Relaxed structures from a DFT study of interstitial O in a stack of monoclinic HfO2(010) between Mo(110) electrodes

They can include metastable forms and reference structures, such as a clean host or a free molecule. Learned potentials proposed many of the starting structures, and made any amorphous part.

A periodic cell (Hf56Mo75O113), relaxed in r2SCAN:
244
Lattice="10.59 0 0 -1.6816 10.0883 0 0.6864 0.2743 29.7696" pbc="T T T"
Mo 1.233 3.587 0.015
Mo 6.807 7.618 0.01
Mo 9.141 2.901 0.056
Mo 1.394 6.316 0.105
Mo 1.69 8.901 0.059
Mo 8.998 0.204 0.161
Mo 6.679 5.011 0.15
Mo 4.955 0.584 2.128
Mo 5.163 3.264 2.148
Mo 2.727 5.29 2.139
Mo 3.015 7.983 2.141
Mo 7.61 1.233 2.159
Mo -0.203 1.918 2.23
Mo 2.457 2.595 2.183
Mo 7.912 3.953 2.172
Mo -0.034 4.604 2.193
Mo 5.399 5.938 2.173
Mo 8.152 6.676 2.196
Mo 0.251 7.262 2.189
Mo 5.696 8.648 2.16
Mo 8.437 9.338 2.197
Mo 0.541 9.992 2.172
Mo 8.857 0.239 4.402
Mo 0.986 0.911 4.39
Mo 3.7 1.588 4.366
Mo 6.409 2.267 4.359
Mo 9.107 2.932 4.397
Mo 1.242 3.596 4.39
Mo 3.947 4.279 4.358
Mo 6.658 4.96 4.397
Mo 9.372 5.603 4.406
Mo 1.487 6.277 4.371
Mo 4.207 6.969 4.368
Mo 6.927 7.63 4.373
Mo -0.96 8.307 4.417
Mo 1.761 8.98 4.353
Mo 4.46 9.657 4.378
Mo 2.963 7.947 6.527
Mo 4.931 0.546 6.571
Mo 7.636 1.261 6.564
Mo 10.344 1.903 6.628
Mo 2.522 2.61 6.566
Mo 5.19 3.272 6.581
Mo 7.895 3.955 6.631
Mo 0.01 4.612 6.608
Mo 2.708 5.281 6.562
Mo 5.442 5.962 6.589
Mo 0.282 7.304 6.568
Mo 5.686 8.653 6.627
Mo 8.397 9.308 6.618
Mo 0.548 10.006 6.592
Mo 8.123 6.631 6.69
Mo 4.027 7.024 8.647
Mo 1.132 0.975 8.658
Mo 6.369 2.236 8.674
Mo 9.157 2.848 8.74
Mo 1.736 8.929 8.695
Mo 8.725 0.204 8.844
Mo 3.804 1.655 8.827
Mo 1.372 3.552 8.756
Mo 3.917 4.35 8.802
Mo 9.509 5.629 8.76
Mo -0.908 8.33 8.805
Mo 4.57 9.716 8.788
Mo 6.415 5.024 8.889
Mo 1.399 6.189 8.911
Mo 6.94 7.575 8.851
O 8.094 8.837 10.141
O 3.466 8.568 10.256
O 6.823 3.49 10.367
O 9.412 4.214 10.364
O 0.439 9.193 10.408
O 9.096 1.482 10.524
O 6.71 6.285 10.679
O 3.581 1.448 10.829
O 1.479 6.468 10.981
Hf 0.022 2.673 11.324
Hf 4.992 7.422 11.277
Hf 5.235 2.558 11.391
Hf -0.254 7.403 11.397
Hf 2.669 4.914 11.61
Hf 7.908 4.779 11.718
Hf 2.109 9.75 11.731
Hf 7.474 9.92 11.809
O 5.533 0.763 12.298
O 0.263 0.865 12.32
O 4.419 5.859 12.33
O 9.656 5.857 12.443
O 1.352 3.548 12.646
O 6.043 8.537 12.646
O 3.977 3.466 12.818
O 6.605 3.487 12.85
O 9.272 3.419 12.861
O 3.378 8.427 12.93
O 0.753 8.473 12.859
O 8.682 8.49 12.857
O 2.894 0.789 13.298
O 8.123 0.856 13.267
O 7.152 5.89 13.285
O 1.963 5.826 13.404
Hf 0.153 4.871 13.917
Hf 5.397 4.872 13.912
Hf -0.549 9.863 13.895
Hf 4.704 9.857 13.879
Hf 2.764 2.563 14.307
Hf 8.031 2.595 14.34
Hf 7.304 7.624 14.318
Hf 2.027 7.607 14.363
O 6.274 1.532 14.945
O 0.998 1.556 14.906
O 5.427 6.65 14.92
O 0.156 6.613 14.965
O 1.525 3.957 15.442
O 4.168 3.972 15.361
O 9.472 3.985 15.371
O 3.411 9.034 15.412
O 6.066 9.015 15.404
O 8.703 9.029 15.368
O 6.802 3.993 15.47
O 0.751 9.017 15.47
O 3.64 1.569 15.866
O 8.945 1.561 15.856
O 2.822 6.602 15.934
O 8.113 6.597 15.854
Hf 0.126 2.587 16.473
Hf 5.417 2.584 16.487
Hf -0.691 7.638 16.498
Hf 4.605 7.627 16.506
Hf 2.838 4.825 16.929
Hf 8.132 4.838 16.923
Hf 2.024 9.888 16.926
Hf 7.318 9.89 16.904
O 10.766 0.831 17.53
O 4.631 5.856 17.543
O 5.46 0.844 17.564
O 9.905 5.876 17.555
O 5.888 8.502 17.946
O 1.421 3.449 17.954
O 6.718 3.445 17.965
O 9.367 3.446 18.024
O 0.597 8.494 17.969
O 8.529 8.496 18.032
O 4.071 3.449 18.05
O 3.243 8.5 18.065
O 8.109 0.825 18.44
O 7.258 5.878 18.446
O 2.821 0.831 18.456
O 1.982 5.868 18.468
Hf 0.203 4.846 19.075
Hf 5.497 4.841 19.084
Hf -0.634 9.89 19.071
Hf 4.659 9.886 19.083
Hf 2.784 2.584 19.52
Hf 8.086 2.583 19.5
Hf 1.944 7.627 19.522
Hf 7.236 7.629 19.506
O 1.02 1.556 20.124
O 0.173 6.602 20.135
O 5.459 6.6 20.141
O 6.32 1.547 20.154
O 9.503 3.98 20.526
O 8.659 9.016 20.524
O 1.569 3.983 20.635
O 4.214 3.979 20.568
O 6.861 3.978 20.628
O 0.715 9.022 20.637
O 3.367 9.021 20.566
O 6.009 9.01 20.639
O 8.975 1.547 21.013
O 8.108 6.591 21.033
O 3.66 1.564 21.061
O 2.813 6.596 21.07
Hf 0.151 2.601 21.658
Hf 5.449 2.592 21.671
Hf -0.719 7.636 21.661
Hf 4.583 7.617 21.69
Hf 2.873 4.846 22.125
Hf 8.149 4.838 22.097
Hf 2.005 9.882 22.102
Hf 7.295 9.886 22.078
O 5.46 0.84 22.736
O 10.767 0.819 22.682
O 4.652 5.859 22.743
O 9.93 5.86 22.692
O 6.758 3.442 23.134
O 9.392 3.424 23.14
O 1.476 3.473 23.136
O 0.551 8.514 23.146
O 3.197 8.495 23.241
O 5.835 8.489 23.176
O 8.487 8.477 23.174
O 4.119 3.458 23.264
O 8.103 0.789 23.613
O 2.886 0.787 23.69
O 2.027 5.889 23.695
O 7.294 5.875 23.676
Hf 0.216 4.876 24.234
Hf -0.705 9.902 24.246
Hf 5.541 4.827 24.299
Hf 4.594 9.9 24.267
Hf 2.853 2.566 24.687
Hf 8.173 2.555 24.656
Hf 1.853 7.662 24.712
Hf 7.186 7.658 24.688
O 1.08 1.605 25.167
O 0.091 6.645 25.244
O 6.417 1.503 25.362
O 5.408 6.592 25.354
O 9.53 4.001 25.572
O 8.522 9.069 25.643
O 6.94 3.891 25.782
O 4.315 4.034 25.837
O 3.231 9.064 25.775
O 1.623 3.935 25.898
O 0.562 8.984 25.872
O 5.875 8.988 25.89
O 9.25 1.492 26.089
O 3.884 1.676 26.244
O 2.688 6.658 26.338
O 7.993 6.687 26.308
Hf 4.449 7.665 26.805
Hf 0.35 2.561 26.893
Hf 9.735 7.688 26.869
Hf 5.696 2.564 26.991
Hf 8.298 4.831 27.156
Hf 2.969 4.855 27.199
Hf 1.571 10.142 27.229
Hf 7.004 10.057 27.215
O 1.507 1.018 27.598
O 10.048 5.829 27.625
O 7.216 1.324 27.911
O 9.346 3.259 27.923
O 4.548 5.991 28.051
O 6.655 4.102 28.286
O 8.526 9.058 28.3
O 4.966 0.343 28.382
Mo 1.718 1.289 29.626
Mo 10.065 6.012 29.617
Mo 5.045 9.988 29.552
Mo 7.177 2.493 29.749
Mo 4.577 4.49 29.661
Mo 4.992 7.296 29.705
Mo -0.28 8.578 29.698
Mo 4.344 1.887 29.756

A periodic cell (Hf56Mo75O113), relaxed in r2SCAN:
244
Lattice="10.59 0 0 -1.6816 10.0883 0 0.6864 0.2743 29.7696" pbc="T T T"
Mo 1.251 3.598 0.02
Mo 6.82 7.625 0.011
Mo 9.149 2.903 0.057
Mo 1.412 6.319 0.101
Mo 1.706 8.91 0.055
Mo 9.013 0.21 0.156
Mo 6.695 5.023 0.151
Mo 4.972 0.594 2.125
Mo 5.181 3.276 2.141
Mo 2.744 5.302 2.141
Mo 3.037 7.996 2.138
Mo 7.621 1.242 2.158
Mo -0.189 1.926 2.226
Mo 2.475 2.605 2.178
Mo 7.926 3.963 2.179
Mo -0.019 4.608 2.188
Mo 5.416 5.947 2.175
Mo 8.17 6.686 2.197
Mo 0.27 7.271 2.183
Mo 5.714 8.658 2.161
Mo 8.455 9.348 2.193
Mo 0.556 9.999 2.166
Mo 3.72 1.605 4.346
Mo 1.777 8.987 4.346
Mo 8.877 0.253 4.403
Mo 1 0.921 4.389
Mo 6.431 2.276 4.371
Mo 9.122 2.941 4.391
Mo 1.258 3.615 4.38
Mo 3.972 4.29 4.358
Mo 6.676 4.971 4.399
Mo 9.389 5.623 4.409
Mo 1.517 6.291 4.353
Mo 4.229 6.977 4.371
Mo 6.945 7.647 4.369
Mo -0.943 8.321 4.421
Mo 4.485 9.667 4.388
Mo 2.979 7.964 6.528
Mo 4.948 0.561 6.562
Mo 7.671 1.273 6.583
Mo 10.37 1.916 6.614
Mo 2.537 2.624 6.55
Mo 5.203 3.278 6.579
Mo 7.923 3.962 6.64
Mo 0.037 4.613 6.573
Mo 2.724 5.297 6.555
Mo 5.471 5.98 6.604
Mo 0.279 7.319 6.595
Mo 5.696 8.657 6.617
Mo 8.398 9.305 6.637
Mo 0.577 10.043 6.564
Mo 8.127 6.634 6.684
Mo 1.08 0.952 8.644
Mo 4.068 7.035 8.638
Mo 6.362 2.244 8.668
Mo 1.355 3.559 8.735
Mo -0.808 8.381 8.707
Mo 1.809 8.956 8.68
Mo 8.768 0.196 8.807
Mo 3.78 1.658 8.828
Mo 9.172 2.918 8.755
Mo 3.926 4.329 8.787
Mo 9.471 5.619 8.768
Mo 4.577 9.706 8.768
Mo 6.38 4.994 8.916
Mo 1.447 6.154 8.878
Mo 6.999 7.596 9.004
O 8.786 7.181 10.116
O 3.476 8.578 10.241
O 6.828 3.469 10.377
O 9.396 4.249 10.412
O 0.517 9.108 10.432
O 9.047 1.498 10.507
O 6.565 6.192 10.689
O 3.575 1.434 10.829
O 1.521 6.423 10.944
Hf 0.002 2.664 11.308
Hf 4.965 7.434 11.293
Hf 5.232 2.543 11.389
Hf -0.21 7.348 11.386
Hf 2.671 4.875 11.615
Hf 7.891 4.779 11.749
Hf 2.079 9.743 11.757
Hf 7.41 9.935 11.796
O 5.522 0.753 12.306
O 0.242 0.851 12.277
O 4.39 5.854 12.348
O 9.662 5.851 12.509
O 1.34 3.527 12.645
O 5.997 8.543 12.679
O 3.97 3.444 12.822
O 8.61 8.519 12.807
O 9.257 3.405 12.872
O 6.593 3.49 12.857
O 0.698 8.447 12.894
O 3.339 8.422 12.932
O 8.108 0.859 13.231
O 2.867 0.772 13.296
O 7.13 5.901 13.285
O 1.939 5.819 13.395
Hf 0.148 4.851 13.928
Hf 5.377 4.872 13.916
Hf 4.676 9.843 13.887
Hf -0.592 9.856 13.873
Hf 2.75 2.549 14.31
Hf 8.023 2.593 14.349
Hf 7.283 7.631 14.316
Hf 1.998 7.592 14.377
O 0.975 1.548 14.894
O 6.273 1.523 14.948
O 5.418 6.646 14.93
O 0.166 6.583 15.007
O 8.687 9.014 15.349
O 4.16 3.964 15.364
O 9.461 3.972 15.383
O 3.391 9.023 15.414
O 6.048 9.017 15.411
O 1.525 3.935 15.451
O 6.795 3.986 15.471
O 0.727 9.013 15.477
O 8.938 1.545 15.848
O 8.102 6.591 15.85
O 3.631 1.557 15.862
O 2.819 6.587 15.934
Hf 0.117 2.575 16.477
Hf 5.408 2.576 16.488
Hf -0.705 7.631 16.5
Hf 4.591 7.62 16.512
Hf 2.829 4.814 16.934
Hf 8.122 4.836 16.926
Hf 2.006 9.878 16.928
Hf 7.303 9.882 16.909
O 10.756 0.819 17.528
O 5.447 0.836 17.564
O 4.62 5.849 17.55
O 9.884 5.873 17.569
O 1.409 3.441 17.959
O 6.707 3.439 17.966
O 9.357 3.436 18.026
O 0.583 8.485 17.976
O 5.875 8.495 17.952
O 8.514 8.491 18.031
O 4.062 3.439 18.052
O 3.229 8.493 18.066
O 8.097 0.82 18.439
O 7.245 5.873 18.448
O 2.808 0.825 18.456
O 1.97 5.861 18.468
Hf 0.193 4.84 19.078
Hf 5.488 4.834 19.088
Hf -0.644 9.883 19.074
Hf 4.647 9.881 19.085
Hf 2.775 2.577 19.523
Hf 8.077 2.578 19.503
Hf 1.934 7.62 19.525
Hf 7.226 7.622 19.51
O 1.011 1.549 20.126
O 0.167 6.595 20.142
O 5.452 6.594 20.146
O 6.311 1.542 20.155
O 9.494 3.974 20.528
O 8.651 9.009 20.526
O 1.561 3.976 20.638
O 4.206 3.973 20.57
O 6.854 3.971 20.631
O 0.707 9.017 20.639
O 3.359 9.015 20.567
O 6.001 9.006 20.641
O 8.969 1.541 21.013
O 8.101 6.585 21.036
O 3.654 1.557 21.062
O 2.808 6.59 21.071
Hf 0.144 2.596 21.661
Hf 5.442 2.587 21.675
Hf -0.726 7.631 21.665
Hf 4.576 7.613 21.693
Hf 2.866 4.84 22.128
Hf 8.143 4.833 22.1
Hf 1.999 9.876 22.104
Hf 7.289 9.881 22.08
O 5.455 0.835 22.736
O 10.762 0.814 22.684
O 4.647 5.855 22.746
O 9.924 5.855 22.695
O 6.752 3.438 23.137
O 9.386 3.419 23.142
O 1.47 3.469 23.139
O 0.547 8.51 23.147
O 3.193 8.49 23.242
O 5.831 8.485 23.177
O 8.482 8.473 23.177
O 4.114 3.453 23.265
O 8.099 0.787 23.615
O 2.882 0.784 23.691
O 2.023 5.885 23.697
O 7.291 5.87 23.679
Hf 0.212 4.873 24.236
Hf -0.708 9.899 24.247
Hf 5.537 4.824 24.302
Hf 4.591 9.898 24.268
Hf 2.851 2.562 24.69
Hf 8.169 2.552 24.661
Hf 1.851 7.658 24.714
Hf 7.183 7.654 24.69
O 1.077 1.602 25.168
O 0.089 6.644 25.244
O 6.414 1.5 25.364
O 5.406 6.591 25.355
O 9.526 4.001 25.573
O 8.52 9.068 25.646
O 6.937 3.886 25.791
O 4.313 4.032 25.836
O 3.228 9.064 25.776
O 1.622 3.932 25.903
O 0.562 8.983 25.872
O 5.874 8.986 25.889
O 9.251 1.49 26.088
O 3.883 1.674 26.244
O 2.689 6.656 26.337
O 7.993 6.685 26.31
Hf 4.448 7.667 26.806
Hf 0.347 2.558 26.894
Hf 9.737 7.687 26.87
Hf 5.694 2.558 26.996
Hf 8.296 4.832 27.162
Hf 2.971 4.854 27.199
Hf 1.576 10.136 27.23
Hf 7.008 10.052 27.213
O 1.52 1.027 27.6
O 10.051 5.826 27.623
O 7.228 1.33 27.909
O 9.346 3.262 27.924
O 4.548 5.997 28.051
O 6.645 4.111 28.298
O 8.538 9.063 28.3
O 4.978 0.357 28.375
Mo 5.06 9.992 29.547
Mo 1.726 1.292 29.626
Mo 4.606 4.483 29.642
Mo 10.079 6.019 29.614
Mo 7.202 2.497 29.744
Mo 5.003 7.298 29.709
Mo -0.265 8.581 29.693
Mo 4.36 1.89 29.761

A periodic cell (Hf56Mo75O113), relaxed in r2SCAN:
244
Lattice="10.59 0 0 -1.6816 10.0883 0 0.6864 0.2743 29.7696" pbc="T T T"
Mo 9.165 2.904 0.045
Mo 1.253 3.599 0.01
Mo 6.836 7.627 -0.002
Mo 1.72 8.907 0.038
Mo 9.028 0.21 0.138
Mo 6.705 5.021 0.145
Mo 1.43 6.318 0.084
Mo 4.99 0.593 2.106
Mo 7.64 1.243 2.146
Mo 5.196 3.271 2.125
Mo 2.764 5.301 2.118
Mo 3.05 7.992 2.123
Mo 5.733 8.657 2.142
Mo 0.571 9.997 2.147
Mo -0.178 1.923 2.213
Mo 2.49 2.603 2.162
Mo 7.946 3.965 2.161
Mo -0.002 4.609 2.174
Mo 5.431 5.949 2.156
Mo 8.189 6.683 2.178
Mo 0.284 7.271 2.166
Mo 8.47 9.345 2.181
Mo 3.74 1.592 4.328
Mo 6.448 2.274 4.348
Mo 1.279 3.613 4.347
Mo 3.989 4.287 4.331
Mo 1.522 6.285 4.345
Mo 4.25 6.979 4.345
Mo 1.801 8.986 4.322
Mo 8.89 0.245 4.391
Mo 1.022 0.92 4.361
Mo 9.139 2.941 4.381
Mo 6.695 4.97 4.374
Mo 9.405 5.626 4.399
Mo 6.962 7.646 4.352
Mo -0.928 8.321 4.405
Mo 4.504 9.666 4.369
Mo 4.981 0.562 6.54
Mo 2.566 2.615 6.513
Mo 5.237 3.279 6.548
Mo 2.746 5.292 6.517
Mo 2.994 7.964 6.502
Mo 7.687 1.267 6.569
Mo 10.383 1.92 6.58
Mo 7.933 3.95 6.622
Mo 0.044 4.619 6.569
Mo 5.496 5.989 6.561
Mo 0.313 7.336 6.569
Mo 5.719 8.655 6.612
Mo 8.415 9.31 6.603
Mo 0.582 10.018 6.556
Mo 8.146 6.626 6.674
Mo 1.104 0.891 8.548
Mo 4.071 7.047 8.614
Mo 6.383 2.25 8.666
Mo 9.221 2.87 8.734
Mo 1.406 3.566 8.653
Mo 4.016 4.381 8.687
Mo 9.509 5.626 8.719
Mo 1.813 9.009 8.682
Mo 8.806 0.202 8.786
Mo 3.836 1.652 8.805
Mo 1.457 6.226 8.775
Mo -0.914 8.307 8.801
Mo 4.564 9.713 8.761
Mo 6.422 5.037 8.906
Mo 7.041 7.654 8.917
O 3.504 8.535 10.24
O 6.835 3.49 10.366
O 9.403 4.235 10.366
O 0.529 9.118 10.4
O 9.109 1.463 10.514
O 1.534 3.544 10.639
O 6.725 6.275 10.674
O 3.562 1.481 10.811
O 1.498 6.371 10.875
Hf 5.017 7.407 11.257
Hf 5.238 2.555 11.382
Hf -0.192 7.335 11.355
Hf -0.042 2.674 11.457
Hf 7.896 4.784 11.725
Hf 2.616 4.858 11.728
Hf 2.068 9.779 11.751
Hf 7.443 9.885 11.789
O 0.243 0.835 12.328
O 5.522 0.767 12.287
O 4.432 5.858 12.342
O 9.662 5.849 12.466
O 6.001 8.53 12.66
O 3.946 3.45 12.815
O 6.58 3.487 12.85
O 8.614 8.498 12.847
O 9.219 3.42 12.885
O 0.706 8.463 12.866
O 3.325 8.453 12.939
O 1.272 3.476 12.988
O 8.112 0.847 13.218
O 2.862 0.791 13.303
O 7.143 5.885 13.293
O 1.915 5.85 13.389
Hf 5.381 4.868 13.918
Hf -0.582 9.847 13.905
Hf 4.678 9.839 13.871
Hf 0.102 4.878 13.992
Hf 2.712 2.568 14.334
Hf 7.283 7.618 14.328
Hf 7.996 2.569 14.36
Hf 2 7.631 14.386
O 6.259 1.514 14.942
O 5.422 6.64 14.937
O 0.992 1.51 14.978
O 0.164 6.622 15.019
O 4.14 3.966 15.361
O 9.435 3.961 15.398
O 3.393 9.03 15.42
O 6.044 9.014 15.406
O 8.684 9.009 15.377
O 1.491 3.966 15.54
O 6.779 3.975 15.477
O 0.734 9.022 15.484
O 8.928 1.538 15.855
O 3.626 1.559 15.895
O 2.819 6.589 15.924
O 8.101 6.581 15.858
Hf 0.109 2.573 16.509
Hf 5.388 2.574 16.492
Hf -0.714 7.635 16.528
Hf 4.587 7.62 16.512
Hf 8.106 4.829 16.939
Hf 2.005 9.889 16.943
Hf 7.295 9.876 16.918
Hf 2.818 4.823 16.954
O 5.448 0.837 17.572
O 10.733 0.82 17.564
O 4.617 5.856 17.558
O 9.876 5.867 17.577
O 1.399 3.43 18.007
O 6.696 3.438 17.973
O 9.343 3.436 18.039
O 0.576 8.489 17.986
O 5.871 8.495 17.953
O 8.507 8.485 18.046
O 4.054 3.443 18.058
O 3.226 8.491 18.074
O 8.086 0.819 18.446
O 2.804 0.823 18.475
O 1.957 5.868 18.475
O 7.238 5.872 18.458
Hf 0.182 4.839 19.092
Hf 5.48 4.834 19.093
Hf -0.65 9.884 19.091
Hf 4.642 9.878 19.091
Hf 2.766 2.58 19.534
Hf 8.066 2.573 19.511
Hf 1.928 7.624 19.534
Hf 7.219 7.62 19.519
O 1.011 1.544 20.149
O 0.16 6.597 20.15
O 6.302 1.539 20.162
O 5.445 6.593 20.152
O 9.485 3.973 20.538
O 8.644 9.008 20.537
O 4.198 3.974 20.575
O 6.845 3.971 20.636
O 0.701 9.016 20.649
O 3.352 9.016 20.574
O 5.994 9.005 20.645
O 1.552 3.98 20.654
O 8.963 1.539 21.018
O 8.094 6.584 21.043
O 3.648 1.559 21.074
O 2.802 6.59 21.076
Hf 0.137 2.597 21.67
Hf 5.435 2.587 21.679
Hf -0.732 7.63 21.673
Hf 4.569 7.612 21.697
Hf 2.86 4.84 22.133
Hf 8.136 4.831 22.104
Hf 1.994 9.877 22.109
Hf 7.283 9.88 22.084
O 5.45 0.835 22.741
O 10.752 0.814 22.693
O 9.917 5.853 22.699
O 4.642 5.855 22.751
O 6.746 3.437 23.141
O 9.38 3.418 23.147
O 1.465 3.467 23.147
O 0.541 8.509 23.152
O 3.188 8.489 23.246
O 5.826 8.484 23.179
O 8.477 8.471 23.182
O 4.108 3.453 23.268
O 8.092 0.786 23.617
O 2.876 0.782 23.697
O 2.018 5.885 23.7
O 7.286 5.869 23.684
Hf 0.207 4.872 24.238
Hf 5.531 4.824 24.303
Hf -0.714 9.899 24.25
Hf 4.587 9.897 24.268
Hf 2.845 2.562 24.69
Hf 8.163 2.551 24.661
Hf 1.844 7.658 24.712
Hf 7.176 7.653 24.69
O 1.073 1.601 25.171
O 0.083 6.644 25.242
O 6.409 1.499 25.363
O 5.4 6.591 25.357
O 9.521 4 25.576
O 8.512 9.068 25.648
O 6.933 3.884 25.792
O 4.309 4.032 25.837
O 3.219 9.068 25.776
O 1.616 3.933 25.903
O 0.555 8.981 25.872
O 5.867 8.987 25.887
O 9.25 1.49 26.083
O 3.882 1.675 26.24
O 2.683 6.658 26.337
O 7.987 6.686 26.311
Hf 4.441 7.672 26.805
Hf 0.342 2.558 26.893
Hf 9.734 7.684 26.866
Hf 5.69 2.553 26.994
Hf 8.288 4.834 27.158
Hf 2.967 4.856 27.192
Hf 7.013 10.049 27.204
Hf 1.58 10.133 27.22
O 1.528 1.033 27.596
O 10.051 5.819 27.611
O 7.234 1.33 27.9
O 9.333 3.258 27.921
O 4.546 6 28.046
O 6.634 4.116 28.298
O 8.55 9.071 28.292
O 4.988 0.359 28.358
Mo 5.07 9.996 29.536
Mo 1.735 1.288 29.62
Mo 4.624 4.483 29.628
Mo 10.099 6.021 29.597
Mo 4.373 1.889 29.749
Mo 7.218 2.494 29.731
Mo 5.023 7.301 29.692
Mo -0.248 8.578 29.676
